Relaxed structures from a DFT study of interstitial H near the interface of amorphous Al2O3 on amorphous In3GaZn2O8

They can include metastable forms and reference structures, such as a clean host or a free molecule. Learned potentials proposed many of the starting structures, and made any amorphous part.

A periodic cell (Al52Ga10HIn30O158Zn20, charge +1), relaxed in r2SCAN:
271
Lattice="11 0 0 0 11 0 0 0 26.1985" pbc="T T T"
O 7.577 9.541 0.19
O 0.341 10.111 0.174
In 8.271 3.563 0.488
Zn 3.631 0.367 0.729
In 2.621 3.762 0.683
O 5.64 7.203 0.707
Zn 6.919 0.272 0.769
In 9.437 9.282 1.009
Ga 5.786 5.307 1.092
In 3.527 7.516 1.123
O 1.368 7.819 1.147
O 6.033 3.248 1.161
In 10.893 6.297 1.273
O 9.152 5.151 1.424
O 3.894 5.275 1.46
Zn 0.071 2.359 1.581
O 3.296 9.709 1.678
O 3.419 2.007 1.842
O 9.222 2.262 1.785
Zn 1.369 9.777 1.96
O 9.505 7.654 2.279
O 5.881 0.09 2.399
O 1.37 3.524 2.445
O 0.902 0.762 2.551
O 8.886 10.563 2.608
In 5.415 2.086 2.752
O 6.478 5.59 2.905
Zn 8.485 5.7 3.173
O 4.06 7.416 3.193
Ga 2.311 1.789 3.392
Zn 4.166 5.026 3.43
Ga 10.394 0.1 3.503
O 0.577 6.503 3.505
Zn 8.951 2.648 3.641
In 4.176 9.661 3.567
O 0.279 9.441 3.659
O 7.219 1.921 3.978
Ga 10.195 7.792 4
O 4.79 3.396 4.171
In 0.763 4.502 4.229
Zn 2.374 7.127 4.221
In 7.3 10.751 4.173
O 3.407 0.482 4.282
O 9.593 4.357 4.329
In 6.167 7.182 4.308
O 5.976 9.181 4.401
O 10.081 1.375 4.74
H 6.574 4.821 4.743
O 8.369 7.188 4.667
O 2.778 5.303 4.755
O 1.738 2.636 4.96
O 2.838 8.751 5.223
Zn 1.078 9.475 5.472
In 6.201 2.635 5.712
O 6.883 4.711 5.66
O 8.7 10.068 5.674
O 10.728 8 5.821
O 6.182 0.476 6.001
Zn 4.146 0.524 6.072
O 5.155 6.853 6.123
In 2.808 4.015 6.418
In 9.464 4.231 6.441
O 0.653 4.843 6.39
Zn 1.083 1.628 6.484
O 4.307 2.426 6.62
In 9.322 0.808 6.65
In 8.746 8.142 6.678
O 8.007 2.678 6.834
O 0.668 10.727 6.897
Zn 0.395 6.601 7.045
In 3.887 8.198 7.04
Zn 5.798 5.4 7.195
O 10.474 2.475 7.306
O 9.374 6.098 7.493
O 4.227 10.239 7.58
O 1.756 7.821 7.813
O 7.094 8.578 7.847
O 2.022 2.619 7.903
In 6.44 10.654 7.935
O 4.052 4.753 8.041
Ga 0.807 9.467 8.258
O 8.375 0.445 8.483
In 3.96 2.454 8.705
O 10.104 8.925 8.715
O 6.735 4.777 8.821
O 5.903 1.602 8.914
In 7.687 2.683 8.919
O 4.361 7.904 9.133
In 0.321 2.964 9.196
Zn 8.552 5.519 9.191
O 9.347 3.771 9.749
Zn 2.203 7.482 9.77
In 6.528 8.031 9.783
O 1.795 9.6 9.816
In 3.962 9.987 9.811
In 4.713 5.229 9.989
O 3.376 0.963 10.055
O 10.902 1.097 10.077
O 6.1 10.066 10.088
Ga 10.087 7.975 10.313
In 9.162 0.057 10.357
O 1.772 3.767 10.428
O 8.448 7.098 10.353
Zn 1.576 0.403 10.64
O 0.474 6.851 10.598
O 4.566 3.257 10.671
Zn 5.804 1.551 10.906
O 7.864 1.649 10.954
O 3.137 6.334 11.037
O 5.954 6.463 11.12
O 9.793 9.432 11.514
Ga 2.963 2.825 11.595
In 1.363 5.334 11.868
In 9.064 2.994 11.974
O 3.725 9.499 11.978
Zn 7.785 6.44 12.149
O 2.042 1.358 12.267
In 4.458 7.439 12.3
O 10.767 3.977 12.438
O 7.86 4.593 12.639
O 5.264 1.192 12.7
O 6.213 8.519 12.726
Zn 5.482 10.301 12.826
O 2.894 4.153 12.858
O 9.981 1.337 13.223
Ga 9.904 8.935 13.311
O 8.681 7.548 13.51
Ga 0.796 1.442 13.572
In 2.449 9.456 13.628
O 0.615 8.378 13.716
O 0.851 5.673 14.008
O 3.375 7.522 14.01
Ga 5.885 2.028 14.191
Al 10.914 4.226 14.164
O 5.649 3.87 14.286
Al 7.47 4.237 14.321
O 7.712 2.419 14.379
Zn 3.826 4.489 14.405
O 1.325 10.968 14.541
In 7.12 8.507 14.605
O 0.897 2.877 14.713
O 6.355 10.474 14.671
O 9.404 9.923 14.818
Al 0.738 7.1 14.947
O 9.406 4.496 15.058
In 9.137 1.076 15.192
O 7.248 5.724 15.379
O 3.063 9.408 15.702
O 5.255 1.588 15.93
O 4.035 5.792 15.921
O 10.197 7.273 15.856
Al 3.626 7.657 15.858
Al 8.948 6 15.96
O 5.604 7.709 15.961
O 1.906 6.906 16.218
Al 1.821 10.553 16.246
Al 6.146 0.08 16.295
O 3.001 3.547 16.265
Al 9.763 8.977 16.319
Al 5.745 5.888 16.427
Al 1.213 2.663 16.477
O 8.075 8.478 16.631
O 10.372 2.085 16.67
Al 2.358 5.215 16.697
O 7.833 0.422 16.781
O 2.047 1.17 16.866
Al 4.541 2.897 16.945
O 0.289 9.75 16.923
O 0.636 4.342 17.004
O 5.725 4.214 17.243
Al 9.771 3.621 17.37
O 5.496 9.875 17.403
O 8.883 5.209 17.545
Al 6.531 8.307 17.504
O 8.034 2.927 17.808
O 3.84 7.787 17.864
O 6.606 6.449 17.988
Al 7.261 4.496 18.128
O 2.592 10.298 18.211
Al 7.92 1.272 18.329
Al 4.081 9.44 18.348
O 4.202 2.07 18.445
O 2.534 5.335 18.45
Al 2.54 1.177 18.701
Al 0.834 9.665 18.661
O 1.429 2.622 18.801
Al 2.695 6.998 18.949
Al 1.097 4.412 19.095
O 6.47 0.666 19.155
O 10.196 3.542 19.172
O 1.321 8.049 19.164
O 6.828 8.604 19.255
O 10.143 9.141 19.258
O 9.329 0.936 19.354
O 0.036 5.804 19.45
O 0.789 0.258 19.547
Al 10.884 1.905 19.533
Al 7.214 6.872 19.704
O 7.501 4.797 19.883
Al 10.659 7.492 19.912
Al 5.075 1.62 19.963
Al 9.432 5.087 19.962
O 8.922 6.863 20.058
O 4.532 9.427 20.139
Al 9.475 10.406 20.249
Al 6.38 10.072 20.279
O 3.342 0.951 20.402
O 3.42 6.842 20.547
O 1.82 4.374 20.921
O 5.929 6.465 20.882
O 5.909 2.912 20.969
O 7.97 10.282 21.067
O 0.441 1.96 21.272
Al 6.137 4.712 21.328
Al 4.821 7.84 21.288
Al 0.964 0.243 21.438
O 5.572 0.448 21.381
O 2.091 9.876 21.545
Al 3.801 10.558 21.469
O 9.854 4.674 21.643
Al 2.937 5.559 21.648
O 0.152 7.485 21.628
O 10.421 10.453 21.716
O 6.155 8.863 21.983
Al 1.361 3.149 22.108
O 4.361 4.654 22.22
Al 6.509 1.763 22.303
Al 1.706 8.207 22.386
Al 0.114 5.806 22.523
O 3.625 8.296 22.591
O 8.174 2.361 22.718
Al 7.552 9.641 22.652
O 7.185 4.918 22.84
O 1.88 6.354 22.821
O 2.77 2.469 23.01
Al 8.826 4.163 23.005
O 3.991 10.952 23.282
O 1.014 0.474 23.41
O 0.652 4.096 23.382
Al 10.45 10.054 23.407
Al 4.14 3.471 23.522
O 8.978 8.956 23.465
O 7.032 0.144 23.573
O 5.596 2.472 23.692
O 9.805 5.931 23.762
Al 2.658 0.899 23.854
O 0.749 8.869 23.857
O 4.999 6.458 24.166
Al 4.142 7.931 24.214
Al 8.525 1.542 24.276
Al 6.556 5.799 24.259
Al 5.413 10.823 24.34
Al 9.241 7.435 24.389
O 9.826 0.363 24.554
O 9.33 3.437 24.661
O 5.373 9.125 24.84
O 7.56 7.158 24.853
Al 0.069 3.855 25.002
Al 0.541 0.63 25.314
O 4.016 3.46 25.311
O 2.823 8.063 25.35
O 2.353 0.616 25.522
Al 5.705 2.646 25.59
O 6.63 4.66 25.609
Al 1.052 8.472 25.61
O 7.476 1.836 25.687
O 5.2 0.815 25.799
O 0.466 2.328 25.843
O 10.285 7.77 25.781
Al 6.551 8.243 25.841
O 0.894 4.919 26.16

A periodic cell (Al52Ga10HIn30O158Zn20, charge -1), relaxed in r2SCAN:
271
Lattice="11 0 0 0 11 0 0 0 26.1985" pbc="T T T"
O 0.341 10.131 0.202
O 9.883 4.793 0.348
O 7.507 9.436 0.28
In 8.198 3.609 0.522
In 2.64 3.746 0.618
O 5.557 7.101 0.629
Zn 3.594 0.408 0.742
Zn 6.885 0.242 0.757
Ga 5.755 5.167 0.902
In 3.462 7.436 1.049
O 5.827 3.073 1.056
O 1.317 7.8 1.147
In 9.393 9.118 1.077
In 0.214 6.009 1.386
O 3.949 5.203 1.487
Zn 0.013 2.564 1.573
O 3.282 9.756 1.683
O 9.169 2.233 1.761
O 3.294 2.052 1.934
O 7.336 5.048 1.853
Zn 1.363 9.761 1.926
O 1.081 4.03 2.296
O 9.547 7.41 2.345
O 5.868 0.1 2.456
O 0.856 0.844 2.542
O 8.869 10.452 2.627
In 5.348 2.134 2.788
Zn 8.485 5.895 3.034
O 3.802 7.426 3.094
Ga 10.351 0.141 3.453
Ga 2.327 1.565 3.462
Zn 4.262 5.298 3.48
H 5.885 6.011 3.479
In 4.28 9.513 3.515
Zn 8.885 2.738 3.567
O 0.616 6.537 3.65
O 0.277 9.472 3.642
O 7.175 1.969 3.959
O 9.496 4.499 4.069
Ga 10.267 7.788 4.094
O 4.785 3.541 4.227
In 7.271 10.726 4.177
O 3.498 0.375 4.308
In 0.713 4.477 4.324
Zn 2.331 7.17 4.319
O 6.077 9.022 4.396
O 10.045 1.472 4.639
O 2.754 5.338 4.849
O 1.791 2.609 4.894
In 6.395 7.018 4.859
O 8.576 7.111 4.897
O 2.976 8.73 5.301
Zn 1.216 9.523 5.386
O 8.805 10.132 5.645
In 6.343 2.887 5.652
O 6.921 5.01 5.83
O 10.857 8.117 5.913
Zn 4.333 0.513 6.046
O 6.362 0.536 6.027
In 9.027 4.912 6.135
In 3.177 3.892 6.192
O 0.183 4.853 6.338
In 9.19 1.008 6.506
Zn 1.189 1.609 6.51
O 4.535 2.388 6.639
O 5.218 6.976 6.551
O 8.168 2.918 6.777
In 8.925 8.418 6.904
O 1.164 10.674 6.89
Zn 0.428 6.59 7.062
In 3.863 8.314 7.202
Zn 5.897 5.421 7.444
O 10.634 2.002 7.521
O 2.144 2.842 7.736
O 9.374 6.423 7.659
O 4.301 10.353 7.661
O 1.786 7.774 7.919
In 6.444 10.764 8.018
O 7.205 8.753 8.053
O 4.19 4.696 8.158
Ga 0.94 9.486 8.245
O 8.38 0.545 8.419
In 4.008 2.544 8.721
O 10.188 9.143 8.814
O 5.958 1.708 8.939
In 7.807 2.748 8.881
O 6.869 4.766 9.024
In 0.413 3.015 9.107
Zn 8.663 5.588 9.277
O 4.345 8.095 9.336
O 9.483 3.843 9.713
Zn 2.307 7.513 9.863
O 1.808 9.672 9.873
In 3.954 10.156 9.918
O 3.227 1.111 10.046
In 6.562 8.188 9.97
In 4.848 5.16 10.132
In 9.266 0.052 10.208
O 6.085 10.241 10.232
O 10.836 1.352 10.407
O 1.859 3.716 10.411
O 8.521 7.19 10.428
Ga 10.177 8.035 10.362
O 0.555 6.899 10.649
Zn 1.463 0.428 10.705
O 4.654 3.213 10.769
Zn 5.979 1.616 10.946
O 7.966 1.652 10.903
O 3.221 6.287 11.093
O 6.028 6.496 11.184
O 9.866 9.499 11.539
Ga 3.01 2.699 11.583
In 9.267 2.929 11.851
In 1.453 5.282 11.863
O 3.726 9.543 12.041
Zn 7.889 6.35 12.146
In 4.487 7.488 12.311
O 2.091 1.254 12.36
O 10.861 3.993 12.437
O 7.951 4.492 12.579
O 5.293 1.227 12.706
O 6.256 8.583 12.663
Zn 5.516 10.349 12.809
O 2.9 4.033 12.867
O 10.005 1.376 13.311
Ga 9.916 8.941 13.315
O 8.695 7.541 13.499
Ga 0.821 1.413 13.634
O 0.62 8.36 13.734
In 2.446 9.467 13.668
O 0.924 5.644 14.033
O 3.392 7.523 14.014
Ga 5.876 2.046 14.219
O 5.673 3.891 14.237
Al 10.963 4.207 14.165
Al 7.528 4.195 14.268
Zn 3.83 4.462 14.386
O 7.688 2.396 14.479
In 7.123 8.491 14.579
O 1.285 10.926 14.613
O 6.338 10.438 14.682
O 0.922 2.86 14.753
O 9.392 9.9 14.828
O 9.427 4.492 14.99
Al 0.744 7.074 14.954
In 9.127 1.059 15.226
O 7.262 5.69 15.331
O 3.047 9.371 15.735
O 5.226 1.555 15.937
O 4.026 5.748 15.906
Al 8.954 5.954 15.931
O 10.195 7.238 15.852
Al 3.623 7.618 15.863
O 5.601 7.66 15.927
O 1.904 6.876 16.234
Al 6.129 0.046 16.302
O 2.987 3.51 16.3
Al 9.748 8.94 16.32
Al 1.801 10.505 16.306
Al 5.752 5.828 16.376
Al 1.208 2.631 16.519
O 8.06 8.438 16.618
O 10.37 2.051 16.697
Al 2.341 5.177 16.706
O 7.816 0.372 16.798
O 2.03 1.13 16.902
Al 4.514 2.848 16.971
O 0.616 4.311 17.021
O 0.255 9.708 16.962
O 5.719 4.157 17.211
Al 9.765 3.572 17.407
O 5.467 9.821 17.383
O 8.864 5.144 17.5
Al 6.511 8.252 17.479
O 8.024 2.866 17.82
O 6.598 6.388 17.947
O 3.832 7.731 17.858
Al 7.25 4.439 18.1
O 2.556 10.239 18.219
Al 4.057 9.388 18.34
Al 7.89 1.214 18.353
O 4.172 2.017 18.464
O 2.514 5.292 18.461
Al 2.501 1.127 18.74
Al 0.805 9.625 18.706
O 1.403 2.591 18.819
Al 2.679 6.957 18.953
O 6.436 0.588 19.148
Al 1.078 4.38 19.13
O 10.166 3.502 19.198
O 1.297 7.997 19.16
O 6.797 8.534 19.226
O 10.128 9.106 19.309
O 9.303 0.893 19.375
O 10.996 5.765 19.432
O 0.767 0.234 19.568
Al 10.856 1.868 19.563
Al 7.179 6.806 19.682
O 7.484 4.732 19.852
Al 10.633 7.444 19.927
Al 5.037 1.524 19.971
Al 9.405 5.051 19.981
O 8.886 6.817 20.045
O 4.489 9.341 20.119
Al 6.338 9.974 20.281
Al 9.442 10.372 20.29
O 3.309 0.864 20.405
O 3.393 6.78 20.548
O 5.882 6.369 20.826
O 5.891 2.8 20.947
O 1.75 4.347 20.949
O 7.925 10.222 21.063
O 0.386 1.943 21.297
Al 6.089 4.609 21.281
Al 4.797 7.754 21.278
O 5.507 0.324 21.36
Al 0.916 0.228 21.495
O 2.008 9.826 21.526
Al 3.738 10.447 21.49
O 0.132 7.424 21.628
O 9.814 4.647 21.659
Al 2.906 5.507 21.657
O 10.367 10.442 21.761
O 6.16 8.745 21.924
Al 1.267 3.145 22.18
O 4.332 4.563 22.164
Al 6.472 1.59 22.303
Al 1.654 8.181 22.393
O 8.133 2.191 22.629
Al 0.119 5.765 22.588
O 3.61 8.332 22.551
Al 7.508 9.568 22.653
O 7.167 4.825 22.752
O 1.903 6.358 22.823
Al 8.744 3.948 22.873
O 2.716 2.424 22.962
O 3.91 10.906 23.298
O 0.982 0.45 23.424
O 0.613 4.123 23.437
O 6.911 0.031 23.525
Al 4.111 3.381 23.47
O 8.933 8.93 23.49
Al 10.409 10.046 23.466
O 5.544 2.349 23.63
Al 2.61 0.9 23.875
O 9.915 5.974 23.852
O 0.707 8.843 23.858
O 4.987 6.43 24.007
Al 6.527 5.716 24.167
Al 4.096 7.88 24.175
Al 8.607 1.636 24.304
Al 5.344 10.742 24.336
Al 9.215 7.412 24.437
O 9.291 3.337 24.467
O 9.809 0.364 24.593
O 7.52 7.061 24.838
O 5.345 9.041 24.81
Al 10.914 4.142 25.138
O 3.987 3.356 25.236
O 2.78 8.058 25.317
Al 0.489 0.718 25.393
O 6.5 4.479 25.423
Al 5.684 2.565 25.515
O 2.307 0.715 25.555
Al 0.983 8.457 25.619
O 7.465 1.8 25.663
O 5.172 0.722 25.795
O 10.216 7.851 25.808
Al 6.51 8.161 25.828
O 0.406 2.446 25.858
O 1.329 5.087 25.935

A periodic cell (Al52Ga10HIn30O158Zn20, charge -1), relaxed in r2SCAN:
271
Lattice="11 0 0 0 11 0 0 0 26.1985" pbc="T T T"
O 7.559 9.416 0.25
O 0.403 10.144 0.165
O 9.773 4.818 0.345
In 8.174 3.558 0.533
In 2.566 3.758 0.529
O 5.62 7.098 0.643
Zn 6.955 0.196 0.774
Zn 3.596 0.397 0.758
Ga 5.694 5.185 0.826
O 5.943 3.086 1.033
In 3.491 7.471 1.074
O 1.347 7.813 1.15
In 9.415 9.082 1.108
O 3.904 5.225 1.371
In 0.172 6.036 1.351
Zn 10.997 2.571 1.551
O 3.316 9.734 1.709
O 9.154 2.304 1.846
O 3.33 2.1 1.906
Zn 1.38 9.769 1.916
O 1.065 4.062 2.212
O 7.105 5.11 2.251
O 9.564 7.324 2.322
O 5.911 0.066 2.433
O 0.859 0.864 2.493
O 8.874 10.477 2.585
In 5.375 2.078 2.752
H 6.571 4.553 2.91
O 3.947 7.348 3.118
Ga 10.356 0.161 3.421
Ga 2.328 1.588 3.421
Zn 4.185 5.338 3.39
Zn 8.485 5.956 3.353
O 0.693 6.568 3.615
O 0.282 9.502 3.614
In 4.316 9.513 3.555
Zn 8.92 2.737 3.68
O 5.357 3.898 3.799
O 7.194 1.946 3.991
Ga 10.351 7.816 4.051
O 3.601 0.479 4.223
In 0.798 4.519 4.248
In 7.281 10.732 4.216
O 9.573 4.484 4.273
Zn 2.419 7.153 4.367
O 6.117 8.985 4.392
O 10.104 1.447 4.67
O 1.774 2.642 4.823
O 2.826 5.267 4.758
O 8.634 7.307 4.829
O 2.925 8.832 5.222
Zn 1.179 9.621 5.422
In 6.604 7.316 5.501
In 6.293 3.08 5.559
O 8.797 10.16 5.683
O 7.06 5.181 5.915
O 10.954 8.105 5.87
O 6.255 0.512 5.99
Zn 4.289 0.677 6.039
Zn 1.037 1.711 6.381
O 4.429 2.645 6.447
In 9.321 4.5 6.409
O 0.69 4.888 6.388
O 4.851 6.782 6.447
In 2.816 4.142 6.498
In 9.239 1.002 6.561
O 7.974 2.819 6.786
In 9.103 8.408 6.893
O 0.765 10.799 6.895
Zn 0.51 6.631 7.091
O 10.46 2.603 7.223
In 3.778 8.361 7.169
Zn 5.758 5.329 7.417
O 9.531 6.26 7.618
O 7.081 8.453 7.577
O 4.219 10.403 7.622
O 2.078 2.592 7.805
O 1.77 7.892 7.914
In 6.451 10.693 7.896
O 4.045 4.663 8.236
Ga 0.884 9.583 8.283
O 8.379 0.513 8.416
In 4 2.466 8.66
O 10.145 9.062 8.782
O 5.89 1.609 8.931
In 7.688 2.712 8.9
O 6.786 4.759 9.004
In 0.344 2.959 9.116
Zn 8.634 5.532 9.232
O 4.327 8.069 9.262
O 9.394 3.771 9.746
In 6.527 7.991 9.652
Zn 2.27 7.557 9.87
O 1.836 9.664 9.865
In 4.032 10.14 9.9
O 6.237 10.04 9.986
O 3.286 1.085 10.103
O 10.839 1.141 10.082
In 4.767 5.164 10.172
In 9.116 0.015 10.3
O 8.482 7.15 10.341
O 1.798 3.701 10.401
Ga 10.14 7.994 10.354
O 0.531 6.877 10.639
Zn 1.476 0.401 10.683
O 4.622 3.21 10.758
O 7.88 1.658 10.942
Zn 5.891 1.679 10.979
O 3.179 6.325 11.107
O 5.995 6.519 11.156
O 9.862 9.454 11.543
Ga 2.966 2.688 11.552
In 1.415 5.276 11.847
In 9.133 2.998 11.894
O 3.747 9.565 12.031
Zn 7.806 6.431 12.123
O 2.011 1.265 12.326
In 4.493 7.516 12.301
O 10.81 3.974 12.435
O 7.883 4.561 12.611
O 5.27 1.209 12.741
O 2.878 4.029 12.841
O 6.235 8.58 12.758
Zn 5.502 10.339 12.903
O 9.955 1.358 13.268
Ga 9.909 8.913 13.319
O 8.689 7.519 13.514
Ga 0.767 1.404 13.618
In 2.435 9.463 13.652
O 0.617 8.353 13.751
O 0.91 5.628 14.039
O 3.386 7.531 14.013
Ga 5.867 2.042 14.243
Al 10.937 4.202 14.159
O 5.648 3.885 14.274
Al 7.491 4.218 14.295
Zn 3.81 4.476 14.355
O 7.681 2.413 14.47
In 7.137 8.495 14.617
O 1.273 10.929 14.601
O 0.891 2.848 14.742
O 6.37 10.465 14.724
O 9.388 9.888 14.835
O 9.415 4.489 15.014
Al 0.741 7.063 14.957
In 9.106 1.049 15.213
O 7.251 5.686 15.376
O 3.043 9.379 15.733
O 4.016 5.745 15.899
O 10.195 7.233 15.867
Al 3.617 7.623 15.854
O 5.231 1.56 15.967
Al 8.951 5.954 15.95
O 5.596 7.661 15.955
O 1.899 6.873 16.239
Al 6.137 0.058 16.341
O 2.973 3.502 16.296
Al 9.752 8.936 16.327
Al 1.791 10.507 16.29
Al 5.733 5.832 16.399
Al 1.196 2.623 16.502
O 8.066 8.434 16.646
O 10.357 2.045 16.692
Al 2.341 5.172 16.698
O 7.829 0.375 16.82
O 2.018 1.126 16.905
Al 4.502 2.855 16.979
O 0.613 4.298 17.035
O 0.258 9.706 16.967
O 5.7 4.165 17.241
Al 9.761 3.568 17.406
O 5.472 9.824 17.406
O 8.87 5.148 17.528
Al 6.51 8.25 17.495
O 8.019 2.872 17.827
O 3.828 7.732 17.859
O 6.596 6.386 17.971
Al 7.245 4.446 18.108
O 2.56 10.242 18.231
Al 4.055 9.385 18.345
Al 7.902 1.223 18.367
O 4.164 2.013 18.471
O 2.519 5.285 18.455
Al 2.498 1.122 18.74
Al 0.812 9.62 18.706
O 1.405 2.582 18.835
Al 2.678 6.951 18.945
Al 1.082 4.371 19.116
O 6.443 0.594 19.159
O 10.167 3.497 19.205
O 1.302 7.993 19.169
O 6.805 8.534 19.241
O 10.136 9.103 19.32
O 9.31 0.898 19.392
O 0.007 5.76 19.44
O 0.769 0.226 19.576
Al 10.864 1.867 19.575
Al 7.188 6.808 19.692
O 7.485 4.725 19.864
Al 10.643 7.439 19.934
Al 5.034 1.522 19.972
Al 9.412 5.051 19.971
O 8.895 6.815 20.048
O 4.499 9.337 20.127
Al 6.352 9.975 20.285
Al 9.461 10.374 20.298
O 3.305 0.862 20.42
O 3.407 6.777 20.536
O 5.896 6.37 20.841
O 1.769 4.337 20.941
O 5.888 2.792 20.956
O 7.94 10.222 21.069
O 0.406 1.932 21.308
Al 6.094 4.605 21.273
Al 4.809 7.757 21.267
O 5.508 0.316 21.363
Al 0.944 0.216 21.49
O 2.03 9.808 21.535
Al 3.751 10.443 21.493
Al 2.923 5.5 21.638
O 0.141 7.406 21.639
O 9.798 4.667 21.665
O 10.392 10.44 21.767
O 6.176 8.742 21.931
Al 1.303 3.132 22.174
O 4.353 4.571 22.161
Al 6.474 1.57 22.296
Al 1.675 8.16 22.396
O 8.146 2.145 22.59
Al 0.145 5.742 22.584
O 3.635 8.299 22.561
Al 7.535 9.553 22.655
Al 8.728 3.885 22.817
O 7.171 4.796 22.752
O 1.927 6.339 22.817
O 2.757 2.433 22.975
O 3.93 10.893 23.309
O 1.021 0.44 23.432
O 0.615 4.099 23.412
O 6.926 0.015 23.528
Al 4.151 3.398 23.475
O 8.974 8.92 23.481
Al 10.447 10.041 23.469
O 5.581 2.353 23.642
Al 2.643 0.906 23.88
O 10.02 5.955 23.928
O 0.734 8.825 23.857
O 5.018 6.391 24.065
Al 6.585 5.727 24.157
Al 4.123 7.847 24.182
Al 8.62 1.611 24.279
Al 5.364 10.71 24.342
O 9.264 3.331 24.426
Al 9.278 7.413 24.437
O 9.836 0.364 24.579
O 7.57 7.079 24.797
O 5.37 9.015 24.811
Al 10.826 4.227 25.08
O 4.052 3.387 25.247
O 2.818 8.062 25.326
Al 0.511 0.746 25.383
Al 5.696 2.492 25.519
O 6.619 4.562 25.483
O 2.337 0.802 25.567
Al 1.022 8.467 25.622
O 7.492 1.76 25.652
O 5.184 0.698 25.8
O 0.373 2.481 25.839
O 10.253 7.856 25.824
Al 6.553 8.148 25.813
O 1.244 5.128 25.884
